Relaxed crystal structures

Ti2Zn3Si (P63/mmc), relaxed in r2SCAN:
{"group": "P6_3/mmc", "cell": {"a": 4.145, "c": 11.689}, "sites": [["Ti", "4e", 0, 0, 0.1266], ["Zn", "2c", "1/3", "2/3", 0.25], ["Zn", "4f", "1/3", "2/3", 0.4995], ["Si", "2d", "1/3", "2/3", 0.75]]}

Ti2Zn3Si (P63/mmc), relaxed in r2SCAN:
{"group": "P6_3/mmc", "cell": {"a": 4.895, "c": 8.307}, "sites": [["Ti", "4f", "1/3", "2/3", 0.563], ["Zn", "6h", 0.1713, 0.3426, 0.25], ["Si", "2a", 0, 0, 0]]}

Ti2Zn3Si (Pmma), relaxed in r2SCAN:
{"group": "Pmma", "cell": {"a": 3.751, "b": 3.823, "c": 12.143}, "sites": [["Ti", "2e", 0.25, 0, 0.0884], ["Si", "2f", 0.25, 0.5, 0.9222], ["Zn", "2e", 0.25, 0, 0.7456], ["Zn", "2f", 0.25, 0.5, 0.2532], ["Ti", "2e", 0.25, 0, 0.4138], ["Zn", "2f", 0.25, 0.5, 0.5821]]}

Ti2Zn3Si (C2/m), relaxed in r2SCAN:
{"group": "C2/m", "cell": {"a": 9.499, "b": 3.834, "c": 11.726, "beta": 121.77}, "sites": [["Ti", "4i", 0.8196, 0, 0.2251], ["Ti", "4i", 0.4173, 0, 0.0866], ["Si", "4i", 0.1411, 0, 0.0848], ["Zn", "4i", 0.1642, 0, 0.3041], ["Zn", "4i", 0.5358, 0, 0.358], ["Zn", "4i", 0.8539, 0, 0.4723]]}

Ti2Zn3Si (P2/m), relaxed in r2SCAN:
{"group": "P2/m", "cell": {"a": 9.806, "b": 2.865, "c": 6.555, "beta": 102.05}, "sites": [["Ti", "2n", 0.0434, 0.5, 0.2859], ["Ti", "2n", 0.3546, 0.5, -0.0066], ["Si", "2m", 0.1276, 0, -0.0074], ["Zn", "2m", 0.1896, 0, 0.6407], ["Zn", "2m", 0.2961, 0, 0.3324], ["Zn", "2m", 0.542, 0, 0.3039]]}

Ti2Zn3Si (Cmmm), relaxed in r2SCAN:
{"group": "Cmmm", "cell": {"a": 11.667, "b": 3.99, "c": 3.755}, "sites": [["Si", "2a", 0, 0, 0], ["Zn", "2c", 0.5, 0, 0.5], ["Ti", "4h", 0.1542, 0, 0.5], ["Zn", "4g", 0.3273, 0, 0]]}

Ti2Zn3Si (P4/mmm), relaxed in r2SCAN:
{"group": "P4/mmm", "cell": {"a": 3.791, "c": 24.266}, "sites": [["Ti", "2f", 0, 0.5, 0], ["Ti", "2g", 0, 0, 0.0933], ["Si", "2h", 0.5, 0.5, 0.0813], ["Zn", "4i", 0, 0.5, 0.1742], ["Ti", "2g", 0, 0, 0.2545], ["Zn", "2h", 0.5, 0.5, 0.2551], ["Zn", "4i", 0, 0.5, 0.3348], ["Ti", "2g", 0, 0, 0.4188], ["Si", "2h", 0.5, 0.5, 0.417], ["Zn", "2e", 0, 0.5, 0.5]]}

Ti2Zn3Si (Pmm2), relaxed in r2SCAN:
{"group": "Pmm2", "cell": {"a": 3.728, "b": 3.719, "c": 82.752}, "sites": [["Ti", "1d", 0.5, 0.5, 0.0137], ["Zn", "1a", 0, 0, 0.0081], ["Ti", "1a", 0, 0, 0.0393], ["Si", "1d", 0.5, 0.5, 0.0447], ["Si", "1b", 0, 0.5, 0.0637], ["Ti", "1c", 0.5, 0, 0.0696], ["Ti", "1b", 0, 0.5, 0.0945], ["Si", "1c", 0.5, 0, 0.1004], ["Si", "1a", 0, 0, 0.1192], ["Ti", "1d", 0.5, 0.5, 0.1252], ["Ti", "1a", 0, 0, 0.1499], ["Si", "1d", 0.5, 0.5, 0.156], ["Si", "1b", 0, 0.5, 0.1746], ["Ti", "1c", 0.5, 0, 0.1807], ["Ti", "1b", 0, 0.5, 0.2054], ["Si", "1c", 0.5, 0, 0.2115], ["Si", "1a", 0, 0, 0.2301], ["Ti", "1d", 0.5, 0.5, 0.2361], ["Ti", "1a", 0, 0, 0.2609], ["Si", "1d", 0.5, 0.5, 0.2668], ["Si", "1b", 0, 0.5, 0.2857], ["Ti", "1c", 0.5, 0, 0.2915], ["Ti", "1b", 0, 0.5, 0.3165], ["Si", "1c", 0.5, 0, 0.3222], ["Si", "1d", 0.5, 0.5, 0.3414], ["Ti", "1a", 0, 0, 0.3466], ["Ti", "1d", 0.5, 0.5, 0.3723], ["Si", "1a", 0, 0, 0.377], ["Zn", "1b", 0, 0.5, 0.3988], ["Zn", "1c", 0.5, 0, 0.3989], ["Zn", "1b", 0, 0.5, 0.4478], ["Zn", "1c", 0.5, 0, 0.4478], ["Zn", "1b", 0, 0.5, 0.4967], ["Zn", "1c", 0.5, 0, 0.4967], ["Zn", "1b", 0, 0.5, 0.5457], ["Zn", "1c", 0.5, 0, 0.5457], ["Zn", "1b", 0, 0.5, 0.5947], ["Zn", "1c", 0.5, 0, 0.5947], ["Zn", "1b", 0, 0.5, 0.6437], ["Zn", "1c", 0.5, 0, 0.6437], ["Zn", "1b", 0, 0.5, 0.6927], ["Zn", "1c", 0.5, 0, 0.6927], ["Zn", "1b", 0, 0.5, 0.7417], ["Zn", "1c", 0.5, 0, 0.7417], ["Zn", "1b", 0, 0.5, 0.7907], ["Zn", "1c", 0.5, 0, 0.7907], ["Zn", "1b", 0, 0.5, 0.8397], ["Zn", "1c", 0.5, 0, 0.8397], ["Zn", "1b", 0, 0.5, 0.8886], ["Zn", "1c", 0.5, 0, 0.8886], ["Zn", "1b", 0, 0.5, 0.9376], ["Zn", "1c", 0.5, 0, 0.9376], ["Zn", "1b", 0, 0.5, 0.9866], ["Zn", "1c", 0.5, 0, 0.9866], ["Ti", "1d", 0.5, 0.5, 0.4234], ["Zn", "1a", 0, 0, 0.4231], ["Ti", "1d", 0.5, 0.5, 0.4722], ["Zn", "1a", 0, 0, 0.4722], ["Ti", "1d", 0.5, 0.5, 0.5212], ["Zn", "1a", 0, 0, 0.5212], ["Ti", "1d", 0.5, 0.5, 0.5702], ["Zn", "1a", 0, 0, 0.5702], ["Ti", "1d", 0.5, 0.5, 0.6192], ["Zn", "1a", 0, 0, 0.6192], ["Ti", "1d", 0.5, 0.5, 0.6682], ["Zn", "1a", 0, 0, 0.6682], ["Ti", "1d", 0.5, 0.5, 0.7172], ["Zn", "1a", 0, 0, 0.7172], ["Ti", "1d", 0.5, 0.5, 0.7662], ["Zn", "1a", 0, 0, 0.7662], ["Ti", "1d", 0.5, 0.5, 0.8152], ["Zn", "1a", 0, 0, 0.8152], ["Ti", "1d", 0.5, 0.5, 0.8642], ["Zn", "1a", 0, 0, 0.8642], ["Ti", "1d", 0.5, 0.5, 0.9131], ["Zn", "1a", 0, 0, 0.913], ["Ti", "1d", 0.5, 0.5, 0.9619], ["Zn", "1a", 0, 0, 0.9627]]}

Ti2Zn3Si (P4mm), relaxed in r2SCAN:
{"group": "P4mm", "cell": {"a": 3.633, "c": 6.779}, "sites": [["Zn", "2c", 0.5, 0, 0], ["Ti", "1a", 0, 0, 0.3491], ["Si", "1b", 0.5, 0.5, 0.2608], ["Ti", "1b", 0.5, 0.5, 0.6311], ["Zn", "1a", 0, 0, 0.7403]]}

Ti2Zn3Si (Pmc21), relaxed in r2SCAN:
{"group": "Pmc2_1", "cell": {"a": 3.829, "b": 8.223, "c": 5.518}, "sites": [["Ti", "2b", 0.5, 0.9796, 0], ["Ti", "2b", 0.5, 0.3212, 0.0433], ["Zn", "2b", 0.5, 0.3472, 0.5457], ["Si", "2a", 0, 0.1612, 0.2546], ["Zn", "2a", 0, 0.1717, 0.765], ["Zn", "2a", 0, 0.4984, 0.2881]]}

Ti2Zn3Si (Pbam), relaxed in r2SCAN:
{"group": "Pbam", "cell": {"a": 5.561, "b": 16.358, "c": 3.815}, "sites": [["Ti", "2b", 0, 0, 0.5], ["Ti", "2d", 0, 0.5, 0.5], ["Ti", "4h", 0.0505, 0.1635, 0.5], ["Zn", "4h", 0.5541, 0.17, 0.5], ["Si", "4g", 0.262, 0.081, 0], ["Zn", "4g", 0.7567, 0.0864, 0], ["Zn", "4g", 0.2974, 0.2484, 0]]}

Ti2Zn3Si (P2/m), relaxed in r2SCAN:
{"group": "P2/m", "cell": {"a": 5.507, "b": 3.82, "c": 16.491, "beta": 89.81}, "sites": [["Ti", "2n", 0.2381, 0.5, 0.0772], ["Ti", "2n", 0.7346, 0.5, 0.0931], ["Ti", "2n", 0.2805, 0.5, 0.2455], ["Ti", "2n", 0.7795, 0.5, 0.424], ["Zn", "2n", 0.7827, 0.5, 0.2572], ["Zn", "2n", 0.2785, 0.5, 0.4114], ["Si", "1a", 0, 0, 0], ["Zn", "1d", 0.5, 0, 0], ["Si", "2m", 0.494, 0, 0.1658], ["Zn", "2m", 0.0003, 0, 0.1703], ["Zn", "2m", 0.0233, 0, 0.3332], ["Zn", "2m", 0.5262, 0, 0.3346], ["Si", "1c", 0, 0, 0.5], ["Zn", "1g", 0.5, 0, 0.5]]}

Ti2Zn3Si (Cmcm), relaxed in r2SCAN:
{"group": "Cmcm", "cell": {"a": 3.753, "b": 12.099, "c": 7.668}, "sites": [["Ti", "8f", 0, 0.1625, 0.0107], ["Si", "4c", 0, 0.681, 0.25], ["Zn", "4c", 0, 0.3366, 0.25], ["Zn", "4b", 0, 0.5, 0], ["Zn", "4c", 0, 0.9962, 0.25]]}

Ti2Zn3Si (C2/c), relaxed in r2SCAN:
{"group": "C2/c", "cell": {"a": 10.694, "b": 10.694, "c": 12.484, "beta": 102.35}, "sites": [["Ti", "8f", 0.0349, 0.0681, 0.4121], ["Ti", "8f", 0.0463, 0.4432, 0.9124], ["Ti", "8f", 0.2039, 0.3069, 0.088], ["Ti", "8f", 0.2151, 0.1818, 0.5875], ["Zn", "8f", 0.0407, 0.1874, 0.9124], ["Zn", "8f", 0.123, 0.3114, 0.7469], ["Zn", "8f", 0.1248, 0.0636, 0.753], ["Zn", "8f", 0.1259, 0.4388, 0.2487], ["Zn", "8f", 0.1267, 0.1863, 0.2515], ["Zn", "8f", 0.2094, 0.4377, 0.5873], ["Si", "8f", 0.0455, 0.3124, 0.4327], ["Si", "8f", 0.2045, 0.0626, 0.0685]]}

Ti2Zn3Si (P-1), relaxed in r2SCAN:
{"group": "P-1", "cell": {"a": 5.086, "b": 5.032, "c": 41.619, "alpha": 86.55, "beta": 93.13, "gamma": 89.71}, "sites": [["Zn", "1a", 0, 0, 0], ["Zn", "1d", 0.5, 0, 0], ["Ti", "2i", 0.7596, 0.4893, 0.0214], ["Zn", "2i", 0.2691, 0.2288, 0.0424], ["Zn", "2i", 0.269, 0.7288, 0.0424], ["Ti", "2i", 0.7785, 0.9683, 0.0633], ["Zn", "2i", 0.038, 0.4576, 0.0848], ["Zn", "2i", 0.5382, 0.4576, 0.0847], ["Ti", "2i", 0.2978, 0.9469, 0.1061], ["Zn", "2i", 0.8071, 0.1868, 0.1272], ["Zn", "2i", 0.807, 0.6859, 0.1272], ["Ti", "2i", 0.3166, 0.4263, 0.1474], ["Zn", "2i", 0.0742, 0.9154, 0.1696], ["Zn", "2i", 0.5787, 0.9149, 0.1697], ["Ti", "2i", 0.8349, 0.404, 0.192], ["Zn", "2i", 0.3435, 0.1504, 0.2103], ["Zn", "2i", 0.3428, 0.6393, 0.2103], ["Ti", "2i", 0.8582, 0.8828, 0.2345], ["Zn", "2i", 0.0979, 0.373, 0.2538], ["Zn", "2i", 0.6252, 0.3734, 0.2531], ["Zn", "2i", 0.377, 0.8684, 0.2633], ["Zn", "2i", 0.6666, 0.0949, 0.3067], ["Zn", "2i", 0.6672, 0.5976, 0.3068], ["Zn", "2i", 0.1586, 0.0958, 0.3078], ["Zn", "2i", 0.1591, 0.5965, 0.3077], ["Si", "2i", 0.9295, 0.8248, 0.3503], ["Si", "2i", 0.4351, 0.3247, 0.3501], ["Ti", "2i", 0.4363, 0.8179, 0.3637], ["Ti", "2i", 0.9402, 0.3183, 0.3632], ["Ti", "2i", 0.96, 0.7941, 0.4116], ["Ti", "2i", 0.4603, 0.2944, 0.4115], ["Si", "2i", 0.466, 0.7877, 0.4248], ["Si", "2i", 0.9662, 0.2876, 0.4247], ["Si", "2i", 0.7332, 0.019, 0.4625], ["Si", "2i", 0.2328, 0.5186, 0.4625], ["Ti", "2i", 0.2393, 0.0118, 0.476], ["Ti", "2i", 0.7389, 0.5123, 0.476]]}

Ti2Zn3Si (Cmcm), relaxed in PBEsol:
{"group": "Cmcm", "cell": {"a": 3.73, "b": 12.034, "c": 7.612}, "sites": [["Ti", "8f", 0, 0.1626, 0.0108], ["Si", "4c", 0, 0.6802, 0.25], ["Zn", "4c", 0, 0.3366, 0.25], ["Zn", "4b", 0, 0.5, 0], ["Zn", "4c", 0, 0.9961, 0.25]]}

Ti2Zn3Si (Fmmm), relaxed in r2SCAN:
{"group": "Fmmm", "cell": {"a": 4.991, "b": 14.283, "c": 19.952}, "sites": [["Ti", "16m", 0, 0.1036, 0.203], ["Ti", "16m", 0, 0.1799, 0.3583], ["Zn", "8e", 0.25, 0.25, 0], ["Zn", "8h", 0, 0.406, 0], ["Zn", "16m", 0, 0.1497, 0.0765], ["Zn", "16n", 0.2476, 0, 0.0931], ["Si", "8f", 0.25, 0.25, 0.25], ["Si", "8i", 0, 0, 0.3055]]}

Ti2Zn3Si (Fmmm), relaxed in PBEsol:
{"group": "Fmmm", "cell": {"a": 4.963, "b": 14.217, "c": 19.813}, "sites": [["Ti", "16m", 0, 0.1037, 0.203], ["Ti", "16m", 0, 0.1796, 0.3583], ["Zn", "8e", 0.25, 0.25, 0], ["Zn", "8h", 0, 0.4056, 0], ["Zn", "16m", 0, 0.15, 0.077], ["Zn", "16n", 0.2474, 0, 0.0927], ["Si", "8f", 0.25, 0.25, 0.25], ["Si", "8i", 0, 0, 0.3052]]}
